Relaxed structures: amorphous Fe70B21Co9

A learned potential made each cell by melting and quenching, and DFT then relaxed it at 0 K.

A cell of the glass, with its volume free (21 B, 9 Co and 70 Fe atoms), relaxed in r2SCAN:
100
Lattice="10.1507 0 0 0 10.1507 0 0 0 10.1507" pbc="T T T"
Fe 1.014 9.398 0.115
Fe 8.502 3.008 0.311
Fe 7.088 4.961 0.284
B 7.987 6.923 0.266
Fe 9.132 0.704 0.428
Fe 7.179 8.902 0.351
B 6.303 2.614 0.538
Fe 4.918 4.116 0.451
B 1.539 4.969 0.635
Fe 9.555 5.563 0.573
Fe 5.841 6.953 0.733
Fe 1.289 7 0.993
Fe 2.714 3.268 1.095
Fe 3.54 5.926 1.167
Fe 3.319 8.297 1.223
Fe 9.253 8.155 1.279
Fe 2.954 0.498 1.555
B 7.413 1.732 1.563
B 5.303 8.651 1.619
Fe 5.821 0.489 1.717
Fe 0.721 1.567 1.763
B 8.489 4.439 1.957
B 5.595 5.381 2.03
Fe 0.343 4.076 2.166
Fe 6.599 3.654 2.386
B 2.056 5.146 2.395
Fe 7.653 6.285 2.355
Fe 8.407 0.131 2.505
Fe 0.638 9.292 2.743
Co 6.912 8.477 2.837
Fe 4.376 2.023 2.862
Fe 8.772 2.556 2.947
B 2.561 9.132 2.962
Fe 0.096 6.594 3.087
Fe 5.012 7.002 3.095
Fe 3.991 4.5 3.186
B 8.916 8.287 3.316
Fe 2.037 2.844 3.382
Fe 2.583 7.032 3.392
Fe 4.438 9.279 3.414
B 6.24 10.065 3.776
Fe 6.802 1.705 3.947
Fe 2.487 0.736 4.134
Fe 8.825 4.752 4.063
Co 0.066 1.083 4.207
B 5.436 3.277 4.183
B 0.15 3.221 4.328
Fe 6.129 5.33 4.34
Fe 1.516 4.914 4.45
B 7.183 3.605 4.558
Fe 7.95 7.02 4.758
Fe 8.149 9.918 4.752
B 4.258 7.723 4.927
B 10.022 6.256 5.064
Fe 10.122 8.424 5.12
Fe 2.483 8.753 5.095
Fe 4.884 0.684 5.336
Fe 6.077 8.615 5.258
Fe 3.618 2.971 5.369
Fe 3.739 5.782 5.395
Fe 8.638 2.535 5.543
B 1.116 0.059 5.63
Fe 1.239 2.326 6.011
Co 6.026 2.878 6.095
Fe 10.122 4.542 6.214
Fe 1.573 6.748 6.299
Fe 7.524 4.828 6.46
Fe 9.574 0.53 6.635
Fe 5.71 6.577 6.573
Co 2.769 0.551 6.661
Fe 8.076 8.53 6.723
Fe 7.212 0.945 6.902
Co 2.236 4.323 6.931
Co 9.347 6.674 6.911
Fe 3.752 8.172 7.042
Fe 4.692 4.27 7.498
B 3.225 6.064 7.529
Co 0.937 8.919 7.473
Fe 4.82 1.384 7.698
Fe 9.474 3.017 7.795
Fe 5.984 9.148 7.756
Co 2.715 2.455 8.307
B 6.386 5.209 8.305
Fe 6.847 3.132 8.488
Fe 7.179 7.094 8.549
Fe 0.639 1.091 8.602
B 8.511 1.501 8.615
Co 8.61 5.069 8.559
Fe 0.887 5.559 8.571
Fe 8.655 9.603 8.67
Fe 4.749 6.556 8.901
Fe 2.883 10.08 8.912
Fe 2.409 7.536 9
Fe 9.718 7.546 9.076
Fe 2.998 4.77 9.25
Fe 6.716 0.949 9.51
Fe 0.736 3.289 9.795
Fe 4.848 9.18 9.777
B 2.055 1.532 10.132
Fe 4.369 1.756 10.078

A cell of the glass, with its volume free (21 B, 9 Co and 70 Fe atoms), relaxed in r2SCAN:
100
Lattice="10.1296 0 0 0 10.1296 0 0 0 10.1296" pbc="T T T"
B 8.831 2.455 0.002
Fe 0.276 3.918 0.029
Co 4.29 6.002 0.022
Fe 1.154 6.79 0.042
B 9.391 5.891 0.147
Fe 7.404 8.767 0.379
B 3.867 4.033 0.455
Fe 4.892 2.119 0.63
Fe 2.407 2.534 0.631
B 3.441 0.625 0.677
Fe 9.776 9.967 0.695
Fe 5.99 4.291 0.787
Fe 7.343 1.26 1.019
Fe 5.203 9.733 1.05
Co 9.453 7.769 1.242
Fe 3.211 7.92 1.16
Co 7.786 6.068 1.321
Fe 2.39 5.161 1.385
Fe 0.113 1.916 1.664
Fe 5.629 7.358 1.662
B 1.184 8.532 1.653
Fe 8.219 3.657 1.797
B 1.106 3.735 1.958
Fe 10.116 5.505 2.046
B 8.295 9.672 2.113
Fe 2.013 0.243 2.206
B 1.562 6.874 2.259
Fe 4.194 3.924 2.513
Fe 4.135 1.266 2.717
Fe 6.275 2.52 2.787
Fe 7.721 7.762 2.971
Co 10.033 9.493 3.04
Fe 6.341 5.289 3.052
Fe 6.525 9.985 3.085
Fe 3.829 6.3 3.189
Fe 4.364 8.882 3.245
Fe 8.457 1.438 3.335
Fe 2.291 2.71 3.313
B 8.489 5.417 3.279
Fe 9.891 3.512 3.51
Fe 2.125 8.252 3.686
B 5.739 7.161 3.837
Fe 1.666 5.408 3.894
Fe 9.995 7.26 3.953
B 2.715 0.234 4.098
Fe 0.603 1.264 4.304
Fe 7.547 3.831 4.472
B 3.396 4.332 4.485
Fe 4.924 2.89 4.708
Co 7.625 6.486 4.894
Fe 8.581 9.394 4.902
Fe 4.738 0.318 5.013
Fe 6.98 1.29 5.233
Fe 9.709 5.181 5.199
Fe 6.392 8.673 5.168
Fe 4.265 7.631 5.285
Fe 1.325 3.262 5.435
Fe 5.379 5.312 5.367
B 3.199 5.84 5.376
Fe 0.8 9.366 5.449
B 2.979 9.303 5.485
Fe 9.041 2.467 5.762
Fe 2.781 1.352 5.893
Fe 2.097 7.561 6.274
Co 9.085 7.55 6.477
B 0.789 1.438 6.577
Fe 3.656 3.868 6.567
Fe 1.59 5.297 6.602
B 6.101 0.053 6.673
Fe 6.519 3.348 6.749
B 10.073 4.023 6.871
Fe 8.046 5.064 6.916
Fe 6.342 7.057 6.89
Co 9.334 0.309 6.957
Fe 4.96 1.719 7.019
Fe 4.373 9.132 7.223
B 7.294 1.346 7.365
Fe 3.938 6.265 7.4
Fe 1.836 9.92 7.509
Fe 7.435 9.01 7.667
Fe 1.62 3.005 7.893
Co 9.008 2.82 8.085
B 1.431 6.708 8.059
Fe 5.961 5.218 8.337
Fe 10.009 5.502 8.301
Fe 10.099 8.551 8.522
Fe 3.272 1.257 8.704
Fe 4.402 3.404 8.736
Fe 2.857 7.895 8.755
Fe 5.846 0.35 8.923
Fe 8.015 6.928 8.921
Fe 2.471 4.958 9.007
Fe 8.307 0.596 9.097
Fe 0.495 1.34 9.092
Fe 6.773 2.613 9.09
Fe 5.412 7.917 9.155
Co 7.992 4.546 9.543
B 3.96 9.498 9.524
B 6.377 6.269 10.098
Fe 1.863 9.684 10.053

A cell of the glass, with its volume free (21 B, 9 Co and 70 Fe atoms), relaxed in r2SCAN:
100
Lattice="10.1367 0 0 0 10.1367 0 0 0 10.1367" pbc="T T T"
Fe 2.285 6.448 0.042
Fe 4.541 8.067 0.123
B 6.85 3.753 0.419
Fe 6.748 0.329 0.468
Fe 9.807 7.097 0.536
Fe 0.727 0.685 0.874
Fe 8.703 4.752 1.003
B 9.774 2.805 1.232
Fe 3.532 4.431 1.284
Fe 1.047 4.664 1.345
Fe 5.411 2.426 1.447
Fe 3.104 1.66 1.537
B 5.921 6.906 1.479
Fe 8.685 9.443 1.484
B 4.993 0.461 1.708
Fe 7.822 2.606 1.73
B 1.146 2.467 1.921
Co 1.481 7.324 1.994
Fe 3.961 6.819 2.131
Fe 7.87 6.923 2.059
Fe 3.243 9.313 2.085
Fe 5.926 4.81 2.151
Fe 5.88 8.796 2.252
B 9.643 7.883 2.568
B 2.257 3.483 2.784
Fe 0.841 9.42 2.773
Fe 9.504 1.27 2.915
Co 9.892 5.945 2.954
Fe 6.839 0.791 3.064
B 6.398 2.989 3.349
Fe 0.044 3.581 3.373
Fe 7.97 4.681 3.371
Fe 4.231 3.074 3.53
Fe 2.084 5.589 3.454
Fe 4.526 0.569 3.641
Fe 1.891 1.431 3.629
B 2.5 7.868 3.616
Fe 6.296 6.833 3.874
Fe 8.27 8.885 3.9
Fe 4.277 5.358 4.096
B 6.163 9.305 4.302
Fe 4.404 8.14 4.395
Fe 8.092 2.472 4.472
Fe 0.485 7.851 4.5
Co 10.127 0.168 4.919
Fe 2.196 3.44 4.865
Fe 2.524 9.616 4.87
Fe 8.547 6.485 5.045
Fe 6.298 4.422 5.066
B 3.645 1.785 5.156
Fe 0.621 5.277 5.243
Co 5.738 2.173 5.302
B 8.548 4.346 5.421
B 2.75 5.278 5.546
Fe 7.426 0.345 5.624
Fe 0.018 2.88 5.823
Fe 2.486 7.265 5.763
Fe 4.884 0.017 5.9
Fe 6.504 8.136 6.049
Co 2.009 1.308 6.262
Fe 4.004 3.779 6.257
Fe 4.717 6.181 6.321
B 0.298 6.979 6.364
Fe 8.878 8.449 6.54
B 4.314 8.293 6.574
Fe 7.85 2.837 6.918
Fe 7.254 5.672 6.885
Fe 0.978 9.085 6.918
Fe 9.426 0.886 6.974
B 6.188 1.355 7.153
Fe 9.548 4.969 7.17
Fe 4.143 1.718 7.455
Co 2.078 5.576 7.476
Fe 1.73 3.329 7.578
Fe 5.767 3.987 7.776
Fe 3.082 9.771 7.852
B 7.458 8.244 8.034
B 9.837 2.93 8.102
Fe 5.486 9.427 8.138
Fe 7.58 0.217 8.182
Co 5.766 7.051 8.218
Fe 3.3 7.531 8.223
Fe 1.029 0.982 8.434
Fe 0.638 7.198 8.378
Co 8.416 6.567 8.819
Fe 8.124 3.999 8.924
Fe 4.079 5.305 8.893
Fe 9.413 9.211 9.141
Fe 6.217 2.133 9.165
Co 0.303 4.979 9.262
Fe 3.664 2.841 9.443
B 2.268 4.477 9.489
Fe 8.902 1.72 9.634
B 2.502 0.992 9.749
Fe 4.378 0.381 9.943
Fe 1.227 2.767 9.927
Fe 6.404 5.731 10.008
Fe 1.878 8.942 9.97
B 5.246 3.979 10.066
Fe 7.097 8.153 10.106

A cell of the glass, with its volume free (21 B, 9 Co and 70 Fe atoms), relaxed in r2SCAN:
100
Lattice="10.1281 0 0 0 10.1281 0 0 0 10.1281" pbc="T T T"
Fe 6.558 5.727 0.171
Co 6.053 8.245 0.239
Fe 6.698 0.788 0.641
Fe 10.009 3.4 0.608
B 2.685 1.419 0.821
Fe 8.914 9.291 0.779
Fe 0.108 6.982 1.024
Fe 4.257 10.054 1.015
B 4.722 4.724 1.123
Fe 0.545 1.214 1.322
Fe 3.56 7.812 1.29
Fe 8.742 5.107 1.519
Fe 2.868 5.468 1.611
Fe 1.681 9.309 1.635
B 6.222 2.243 1.867
Fe 4.273 2.657 1.9
Fe 7.852 7.243 1.884
Fe 1.876 3.157 1.96
Co 6.49 4.188 1.953
B 0.759 5.082 2.03
Fe 8.28 2.263 2.09
Fe 5.303 6.509 2.142
B 5.408 8.682 2.228
B 9.025 0.408 2.411
Co 7.305 9.408 2.563
Fe 5.431 0.635 3.034
Fe 1.592 7.198 3.024
Fe 2.889 0.943 3.148
Fe 9.742 8.688 3.055
B 8.105 4.103 3.176
Fe 10.072 3.414 3.382
Fe 4.544 4.561 3.438
B 3.459 6.478 3.362
B 6.405 7.711 3.408
Fe 0.44 0.957 3.647
Fe 3.65 8.665 3.622
B 3.067 3.105 3.685
Fe 9.546 5.899 3.651
Fe 1.9 4.943 3.837
Fe 6.423 2.855 3.892
Fe 7.095 5.737 3.883
B 1.538 9.231 3.86
Fe 8.064 0.889 4.204
Co 8.168 7.964 4.646
Fe 4.969 6.655 4.714
B 4.388 0.169 4.822
Fe 6.032 9.059 4.888
B 6.062 0.988 5.019
Fe 4.358 2.256 5.064
Fe 1.669 2.511 5.101
Fe 8.412 3.884 5.152
Fe 0.464 7.392 5.226
Co 10.097 9.69 5.431
Fe 2.425 0.162 5.508
Fe 3.42 4.328 5.638
Fe 2.623 6.616 5.575
Fe 5.928 4.55 5.67
Co 9.529 1.958 5.829
Fe 0.622 4.615 5.913
Fe 6.894 2.382 6.288
Fe 4.036 8.515 6.269
Fe 7.633 10.12 6.333
Fe 8.727 5.859 6.383
Fe 6.72 7.022 6.364
Fe 4.989 0.617 6.889
Fe 9.072 8.257 7.015
B 0.847 2.832 7.132
Fe 2.791 2.042 7.215
Fe 4.647 6.095 7.151
Fe 1.682 8.627 7.227
Fe 0.15 0.548 7.634
B 8.376 1.385 7.567
Fe 4.771 3.419 7.63
B 3.107 10.105 7.584
Fe 0.717 6.452 7.705
B 2.901 6.981 7.699
Fe 6.154 8.755 7.712
Fe 8.943 3.32 7.779
Fe 2.573 4.826 7.827
Fe 6.842 4.829 7.963
B 0.602 4.277 8.173
Fe 6.553 1.773 8.512
B 5.975 6.854 8.587
Fe 4.053 8.574 8.803
Fe 7.907 9.79 8.826
Fe 8 7.331 9
Fe 9.107 5.321 9.117
Co 4.053 1.32 9.178
Fe 1.306 2.293 9.19
Fe 0.092 8.455 9.159
B 5.619 10.049 9.214
Fe 2.142 9.978 9.435
Fe 8.865 1.622 9.64
Fe 4.194 5.976 9.556
Fe 2.082 7.282 9.612
B 0.178 0.269 9.688
Co 5.521 3.355 9.944
Fe 3.249 3.541 9.916
Co 7.741 3.551 10.025
Fe 1.31 5.081 10.013
